Relaxed structures: Pm-3m SrZrO3(100) on I41/a BaMoO4(001)

2 cells of SrZrO3(100) on 1 of BaMoO4(001), with [01-1] along [100]; the film is strained by −4.5% and −4.5% in the plane and +2.5% along its normal. The learned potential PET-MAD placed the film on the substrate, for up to three pairs of terminations. DFT then relaxed up to 6 Å on each side of the interface, with the rest of the substrate held and the rest of the film rigid, and the same atoms of each slab alone.

The interface (6 Ba, 6 Mo, 54 O, 10 Sr and 10 Zr atoms), relaxed in r2SCAN+rVV10:
86
Lattice="5.5882 0 0 0 5.5882 0 0 0 51.84" pbc="T T F"
O 4.354 2.029 6.556
O 1.219 3.564 6.555
Mo 5.584 2.792 7.547
Ba 2.793 5.587 7.491
O 0.779 1.482 8.485
O 4.805 4.098 8.494
O 3.495 1.492 9.656
O 2.093 4.094 9.656
Ba 5.588 0.001 10.636
Mo 2.795 2.794 10.639
O 1.496 2.102 11.63
O 4.093 3.486 11.63
O 4.093 0.692 12.801
O 1.496 4.896 12.801
Mo 2.794 0 13.793
Ba 0 2.794 13.793
O 2.102 1.299 14.786
O 3.486 4.29 14.786
O 4.896 1.299 15.957
O 0.692 4.29 15.957
Mo 0 0 16.95
Ba 2.794 2.794 16.95
O 1.299 0.692 17.942
O 4.29 4.896 17.942
O 4.29 2.102 19.114
O 1.299 3.486 19.114
Ba 2.835 0.002 20.084
Mo 0.017 2.759 20.111
O 0.644 1.396 21.066
O 4.849 3.982 21.147
O 1.992 3.858 21.904
O 3.395 1.323 22.471
Mo 2.61 2.763 23.126
Ba 0.098 5.436 23.37
O 1.151 2.335 24.06
O 3.684 3.756 24.13
O 4.621 0.642 25.644
O 1.723 0.064 25.808
Zr 0.712 1.802 26.245
Zr 3.473 4.65 26.219
O 5.011 3.348 26.621
O 2.24 3.03 26.658
O 0.618 1.436 28.279
Sr 3.64 1.908 28.298
Sr 0.833 4.545 28.255
O 3.446 5.008 28.264
O 2.41 2.902 30.246
O 5.204 3.544 30.245
Zr 0.707 1.776 30.389
Zr 3.502 4.672 30.384
O 1.686 0.015 30.518
O 4.48 0.841 30.535
O 0.695 1.826 32.502
Sr 3.489 1.826 32.502
Sr 0.695 4.62 32.502
O 3.489 4.62 32.502
O 2.092 0.429 34.625
O 4.886 0.429 34.625
Zr 0.695 1.826 34.625
O 2.092 3.223 34.625
O 4.886 3.223 34.625
Zr 3.489 4.62 34.625
O 0.695 1.826 36.747
Sr 3.489 1.826 36.747
Sr 0.695 4.62 36.747
O 3.489 4.62 36.747
O 2.092 0.429 38.87
O 4.886 0.429 38.87
Zr 0.695 1.826 38.87
O 2.092 3.223 38.87
O 4.886 3.223 38.87
Zr 3.489 4.62 38.87
Sr 3.492 1.831 40.938
Sr 0.697 4.625 40.938
O 0.694 1.822 40.977
O 3.488 4.616 40.977
O 2.045 0.389 43.082
O 4.863 0.432 43.077
Zr 0.689 1.823 43.138
O 2.069 3.226 43.077
O 4.839 3.183 43.082
Zr 3.483 4.618 43.138
Sr 3.489 1.834 44.997
Sr 0.695 4.628 44.997
O 0.688 1.815 45.225
O 3.482 4.609 45.225

The strained slab of Pm-3m SrZrO3(100) alone (30 O, 10 Sr and 10 Zr atoms), relaxed in r2SCAN+rVV10:
50
Lattice="5.5882 0 0 0 5.5882 0 0 0 33.6" pbc="T T F"
O 4.808 0.589 6.925
O 2.383 3.014 6.91
Zr 0.801 1.801 7.308
Zr 3.594 4.592 7.308
O 2.037 0.242 7.626
O 5.166 3.371 7.605
Sr 3.596 1.799 9.267
O 0.793 1.809 9.374
Sr 0.8 4.593 9.404
O 3.594 4.575 9.374
O 5.375 0.012 11.508
O 2.585 0.79 11.464
Zr 0.797 1.798 11.494
O 4.594 2.8 11.477
O 1.805 3.583 11.514
Zr 3.591 4.589 11.494
O 0.797 1.796 13.597
Sr 3.591 1.796 13.597
Sr 0.797 4.59 13.597
O 3.591 4.59 13.597
O 2.194 0.399 15.719
O 4.988 0.399 15.719
Zr 0.797 1.796 15.719
O 2.194 3.193 15.719
O 4.988 3.193 15.719
Zr 3.591 4.59 15.719
O 0.797 1.796 17.842
Sr 3.591 1.796 17.842
Sr 0.797 4.59 17.842
O 3.591 4.59 17.842
O 2.194 0.399 19.964
O 4.988 0.399 19.964
Zr 0.797 1.796 19.964
O 2.194 3.193 19.964
O 4.988 3.193 19.964
Zr 3.591 4.59 19.964
Sr 3.594 1.801 22.033
Sr 0.799 4.595 22.033
O 0.796 1.792 22.071
O 3.59 4.586 22.071
O 2.147 0.359 24.177
O 4.965 0.402 24.172
Zr 0.791 1.794 24.233
O 2.171 3.196 24.172
O 4.941 3.153 24.177
Zr 3.585 4.588 24.233
Sr 3.591 1.804 26.092
Sr 0.797 4.598 26.092
O 0.79 1.785 26.32
O 3.584 4.579 26.32

The interface (6 Ba, 6 Mo, 54 O, 10 Sr and 10 Zr atoms), relaxed in r2SCAN+rVV10:
86
Lattice="5.5882 0 0 0 5.5882 0 0 0 53.76" pbc="T T F"
O 4.354 2.029 7.34
O 1.219 3.564 7.339
Mo 5.584 2.792 8.331
Ba 2.793 5.587 8.276
O 0.779 1.482 9.269
O 4.805 4.098 9.278
O 3.495 1.492 10.441
O 2.093 4.094 10.441
Ba 5.588 0.001 11.421
Mo 2.795 2.794 11.424
O 1.496 2.102 12.414
O 4.093 3.486 12.414
O 4.093 0.692 13.585
O 1.496 4.896 13.585
Mo 2.794 0 14.578
Ba 0 2.794 14.578
O 2.102 1.299 15.57
O 3.486 4.29 15.57
O 4.896 1.299 16.742
O 0.692 4.29 16.742
Mo 0 0 17.734
Ba 2.794 2.794 17.734
O 1.299 0.692 18.727
O 4.29 4.896 18.727
O 4.29 2.102 19.898
O 1.299 3.486 19.898
Mo 5.57 2.833 20.892
Ba 2.759 5.584 20.898
O 4.973 4.217 21.836
O 0.722 1.596 21.921
O 3.555 1.797 22.677
O 2.277 4.321 23.497
Mo 3.055 2.805 24.028
Ba 5.579 0.155 24.117
O 4.639 3.126 24.767
O 2.007 1.694 24.937
O 5.398 0.274 26.825
O 2.61 3.601 26.937
Sr 2.787 0.458 27.035
Sr 0.086 3.206 27.021
O 1.621 1.55 28.87
O 4.437 2.239 28.899
Zr 5.483 0.452 28.991
Zr 2.709 3.32 28.979
O 0.878 4.283 29.16
O 3.672 5.107 29.187
O 5.518 0.6 31.108
O 2.704 3.189 31.117
Sr 2.643 0.539 31.19
Sr 5.449 3.252 31.182
Zr 5.471 0.498 33.241
O 1.28 1.895 33.241
O 4.074 1.895 33.241
Zr 2.677 3.293 33.241
O 1.28 4.69 33.241
O 4.074 4.69 33.241
Sr 2.677 0.498 35.363
O 5.471 0.498 35.363
O 2.677 3.293 35.363
Sr 5.471 3.293 35.363
Zr 5.471 0.498 37.485
O 1.28 1.895 37.485
O 4.074 1.895 37.485
Zr 2.677 3.293 37.485
O 1.28 4.69 37.485
O 4.074 4.69 37.485
Sr 2.677 0.498 39.608
O 5.471 0.498 39.608
O 2.677 3.293 39.608
Sr 5.471 3.293 39.608
O 4.111 1.912 41.505
O 1.316 4.706 41.505
Zr 5.477 0.499 41.734
Zr 2.683 3.293 41.734
O 1.342 1.847 41.939
O 4.137 4.641 41.939
Sr 2.67 0.504 43.879
O 5.462 0.514 43.869
O 2.668 3.309 43.869
Sr 5.464 3.299 43.879
O 1.291 1.89 45.585
O 4.085 4.684 45.585
Zr 5.47 0.504 45.944
Zr 2.676 3.299 45.944
O 4.078 1.902 46.383
O 1.284 4.696 46.383

The strained slab of Pm-3m SrZrO3(100) alone (30 O, 10 Sr and 10 Zr atoms), relaxed in r2SCAN+rVV10:
50
Lattice="5.5882 0 0 0 5.5882 0 0 0 33.6" pbc="T T F"
O 5.491 0.621 7.057
O 2.691 3.186 7.057
Sr 2.596 0.556 7.174
Sr 5.393 3.251 7.173
Zr 5.441 0.508 9.14
Zr 2.647 3.298 9.14
O 0.852 4.296 9.126
O 3.646 5.1 9.124
O 1.66 1.498 9.238
O 4.454 2.309 9.234
Sr 2.672 0.495 11.335
O 5.434 0.463 11.271
O 2.646 3.345 11.271
Sr 5.462 3.309 11.337
Zr 5.45 0.506 13.399
O 1.259 1.903 13.399
O 4.053 1.903 13.399
Zr 2.656 3.3 13.399
O 1.259 4.697 13.399
O 4.053 4.697 13.399
Sr 2.656 0.506 15.521
O 5.45 0.506 15.521
O 2.656 3.3 15.521
Sr 5.45 3.3 15.521
Zr 5.45 0.506 17.644
O 1.259 1.903 17.644
O 4.053 1.903 17.644
Zr 2.656 3.3 17.644
O 1.259 4.697 17.644
O 4.053 4.697 17.644
Sr 2.656 0.506 19.766
O 5.45 0.506 19.766
O 2.656 3.3 19.766
Sr 5.45 3.3 19.766
O 4.09 1.919 21.663
O 1.296 4.713 21.663
Zr 5.457 0.506 21.893
Zr 2.662 3.3 21.893
O 1.322 1.854 22.098
O 4.116 4.648 22.098
Sr 2.65 0.512 24.037
O 5.442 0.522 24.028
O 2.648 3.316 24.028
Sr 5.444 3.306 24.037
O 1.27 1.898 25.744
O 4.064 4.692 25.744
Zr 5.449 0.512 26.102
Zr 2.655 3.306 26.102
O 4.058 1.909 26.542
O 1.264 4.703 26.542
